Relaxed surfaces of Ag4TeO5 (C2/c)

Miller indices refer to the conventional cell with roughly a = 16.0 Å, b = 6.3 Å, c = 11.3 Å, beta = 105.1°. A slab's termination, or an adsorbate's site, needn't be the most stable one. Unless it was free, the lattice is the bulk crystal's, which may come from another functional.

A (100) slab (16 Ag, 20 O and 4 Te atoms), relaxed in r2SCAN with the first 14 atoms held:
40
Lattice="6.2421 0 0 0 11.3381 0 0 0 22.1398" pbc="T T F"
O 3.234 5.268 8.749
O 3.008 10.937 8.749
Ag 5.618 3.906 9.065
Ag 0.624 9.575 9.065
O 3.932 2.07 9.646
O 2.31 7.739 9.646
Ag 1.561 1.056 9.813
Ag 4.682 6.725 9.813
O 5.431 0.041 9.979
O 0.811 5.71 9.979
Ag 2.497 3.874 10.56
Ag 3.745 9.543 10.56
O 0.113 2.512 10.876
O 6.129 8.181 10.876
Ag 4.744 3.425 6.473
O 3.352 1.505 6.893
O 2.947 7.107 6.866
Ag 4.988 6.085 7.025
Ag 1.313 0.154 7.08
O 0.872 4.981 7.283
Ag 4.032 8.893 7.31
O 5.323 10.634 7.296
Ag 2.089 3.201 7.374
O 5.935 1.864 7.764
O 0.344 7.561 7.8
Te 4.486 0.711 8.245
Te 1.782 6.425 8.224
Te 4.877 1.401 11.381
Te 1.341 7.025 11.4
O 2.781 5.891 11.823
O 3.426 0.25 11.859
O 4.04 2.817 12.328
Ag 5.333 4.557 12.315
O 2.248 8.471 12.341
Ag 1.024 10.245 12.256
Ag 1.807 1.956 12.546
Ag 4.378 7.364 12.599
O 6.009 0.606 12.733
O 0.179 6.342 12.76
Ag 4.609 10.026 13.153

A (100) slab (16 Ag, 20 O and 4 Te atoms), relaxed in r2SCAN with the first 13 atoms held:
40
Lattice="6.2421 0 0 0 11.3381 0 0 0 22.1398" pbc="T T F"
Ag 4.744 3.425 6.48
O 3.352 1.505 6.899
O 2.947 7.107 6.872
Ag 4.988 6.085 7.031
Ag 1.313 0.154 7.086
O 0.872 4.981 7.289
Ag 4.032 8.893 7.317
O 5.323 10.634 7.302
Ag 2.089 3.201 7.381
O 5.935 1.864 7.77
O 0.344 7.561 7.806
Te 1.782 6.425 8.231
Te 4.486 0.711 8.251
O 3.116 5.125 8.711
O 3.033 10.893 8.751
Ag 0.645 9.517 8.969
Ag 5.713 3.891 9.129
Ag 1.594 1.188 9.747
O 3.93 1.958 9.742
O 2.471 7.62 9.716
O 5.59 0.081 9.874
O 0.656 5.882 9.94
Ag 4.637 6.35 9.986
Ag 4.11 9.236 10.258
Ag 2.53 3.775 10.582
O 0.11 2.571 10.915
O 0.19 8.469 11.034
Te 5.017 1.278 11.419
Te 1.38 7.003 11.461
Ag 1.741 10.312 11.648
O 2.655 5.659 11.806
O 3.777 11.257 11.89
Ag 5.29 4.438 12.288
O 4.073 2.583 12.436
O 2.424 8.21 12.516
O 0.058 0.549 12.638
Ag 1.967 1.775 12.594
O 0.055 6.33 12.685
Ag 4.34 7.244 12.679
Ag 5.394 9.734 12.815

A (100) slab with H2O added as an adsorbate (16 Ag, 2 H, 21 O and 4 Te atoms), relaxed in r2SCAN with the first 13 atoms held:
43
Lattice="6.2421 0 0 0 11.3381 0 0 0 22.1398" pbc="T T F"
Ag 4.744 3.425 6.48
O 3.352 1.505 6.899
O 2.947 7.107 6.872
Ag 4.988 6.085 7.031
Ag 1.313 0.154 7.086
O 0.872 4.981 7.289
Ag 4.032 8.893 7.317
O 5.323 10.634 7.302
Ag 2.089 3.201 7.381
O 5.935 1.864 7.77
O 0.344 7.561 7.806
Te 1.782 6.425 8.231
Te 4.486 0.711 8.251
O 3.189 5.2 8.702
O 3.002 10.882 8.667
Ag 0.558 9.496 9.017
Ag 5.992 3.742 9.26
O 3.957 2.092 9.647
O 2.403 7.758 9.672
Ag 1.509 0.667 9.941
Ag 4.792 6.279 9.933
O 0.866 5.783 9.994
O 5.282 11.323 9.992
Ag 4.102 9.217 10.156
Ag 2.618 3.912 10.573
O 0.169 2.195 11.004
O 0.005 8.19 11.003
Te 4.714 1.378 11.415
Te 1.536 7.107 11.422
O 3.026 0.59 11.775
O 3.053 6.033 11.752
O 4.175 2.978 12.292
Ag 5.627 4.513 12.298
O 2.271 8.592 12.415
Ag 0.74 10.19 12.374
Ag 4.692 7.349 12.647
Ag 1.616 2.365 12.746
O 5.481 0.308 12.813
O 0.558 6.219 12.807
Ag 3.893 10.007 12.847
H 3.03 4.25 13.713
H 1.682 4.987 13.713
O 2.134 4.193 14.074

A (100) slab with NH3 added as an adsorbate (16 Ag, 3 H, 1 N, 20 O and 4 Te atoms), relaxed in r2SCAN with the first 13 atoms held:
44
Lattice="6.2421 0 0 0 11.3381 0 0 0 22.1398" pbc="T T F"
Ag 4.744 3.425 6.48
O 3.352 1.505 6.899
O 2.947 7.107 6.872
Ag 4.988 6.085 7.031
Ag 1.313 0.154 7.086
O 0.872 4.981 7.289
Ag 4.032 8.893 7.317
O 5.323 10.634 7.302
Ag 2.089 3.201 7.381
O 5.935 1.864 7.77
O 0.344 7.561 7.806
Te 1.782 6.425 8.231
Te 4.486 0.711 8.251
O 3.201 5.204 8.719
O 2.97 10.948 8.665
Ag 5.573 3.992 9.131
Ag 0.367 9.424 9.152
Ag 1.569 1.357 9.704
O 2.346 7.766 9.676
O 3.866 1.895 9.757
O 5.581 0.06 9.892
O 0.855 5.778 9.997
Ag 4.75 6.604 10.027
Ag 3.771 9.424 10.142
Ag 2.966 3.934 10.766
O 6.205 2.51 10.865
O 6.214 8.074 11.181
Te 4.905 1.189 11.448
Te 1.575 7.046 11.438
O 3.131 6.011 11.684
O 3.705 11.127 11.858
Ag 0.284 4.143 12.147
O 3.938 2.473 12.444
O 2.354 8.481 12.441
Ag 1.138 10.219 12.384
Ag 1.912 1.695 12.597
Ag 4.727 9.158 12.639
O 6.216 0.618 12.732
O 0.738 6.072 12.906
Ag 4.991 6.474 13.489
H 2.748 7.585 14.238
H 2.533 5.994 14.293
N 3.17 6.728 14.599
H 3.197 6.75 15.61

A (100) slab with NH3 added as an adsorbate (16 Ag, 3 H, 1 N, 20 O and 4 Te atoms), relaxed in r2SCAN with the first 13 atoms held:
44
Lattice="6.2421 0 0 0 11.3381 0 0 0 22.1398" pbc="T T F"
Ag 4.744 3.425 6.48
O 3.352 1.505 6.899
O 2.947 7.107 6.872
Ag 4.988 6.085 7.031
Ag 1.313 0.154 7.086
O 0.872 4.981 7.289
Ag 4.032 8.893 7.317
O 5.323 10.634 7.302
Ag 2.089 3.201 7.381
O 5.935 1.864 7.77
O 0.344 7.561 7.806
Te 1.782 6.425 8.231
Te 4.486 0.711 8.251
O 3.182 5.194 8.704
O 3.001 10.877 8.657
Ag 0.557 9.496 8.997
Ag 6.028 3.725 9.281
O 3.975 2.101 9.649
O 2.407 7.748 9.678
Ag 1.525 0.618 9.948
Ag 4.784 6.256 9.937
O 0.85 5.789 10.001
O 5.258 11.31 9.999
Ag 4.101 9.206 10.149
Ag 2.665 3.931 10.594
O 0.209 2.128 10.995
O 0.009 8.225 10.977
Te 4.717 1.376 11.414
Te 1.513 7.121 11.427
O 3.016 0.641 11.789
O 3.011 6.032 11.788
O 4.243 2.993 12.285
Ag 5.651 4.551 12.323
O 2.262 8.601 12.423
Ag 0.725 10.193 12.383
Ag 4.657 7.383 12.606
Ag 1.484 2.514 12.737
O 5.46 0.304 12.829
O 0.505 6.299 12.826
Ag 3.86 10.03 12.831
H 1.956 4.884 13.901
H 3.251 3.874 14.051
N 2.249 3.956 14.205
H 2.038 3.844 15.187

A (100) slab (16 Ag, 20 O and 4 Te atoms), relaxed in r2SCAN with the first 13 atoms held:
40
Lattice="6.2421 0 0 0 11.3381 0 0 0 22.1398" pbc="T T F"
Ag 4.744 3.425 6.48
O 3.352 1.505 6.899
O 2.947 7.107 6.872
Ag 4.988 6.085 7.031
Ag 1.313 0.154 7.086
O 0.872 4.981 7.289
Ag 4.032 8.893 7.317
O 5.323 10.634 7.302
Ag 2.089 3.201 7.381
O 5.935 1.864 7.77
O 0.344 7.561 7.806
Te 1.782 6.425 8.231
Te 4.486 0.711 8.251
O 3.219 5.209 8.66
O 3.015 10.883 8.667
Ag 0.512 9.458 9.061
Ag 5.986 3.72 9.313
O 3.962 2.03 9.714
O 2.364 7.689 9.715
Ag 4.756 6.373 9.907
Ag 1.484 0.644 9.983
O 0.831 5.706 9.951
O 5.376 11.315 9.965
Ag 3.984 9.245 10.189
Ag 2.794 3.92 10.495
O 6.174 8.104 10.985
O 0.081 2.221 11.158
Te 1.424 6.974 11.445
Te 4.711 1.212 11.462
O 3.093 0.249 11.655
O 2.913 5.869 11.774
Ag 5.496 4.333 12.386
Ag 0.755 10.044 12.424
Ag 1.804 2.31 12.501
O 4.028 2.692 12.463
O 2.22 8.418 12.462
Ag 4.552 7.132 12.675
O 5.502 0.155 12.84
O 0.363 6.123 12.775
Ag 3.92 9.8 12.935
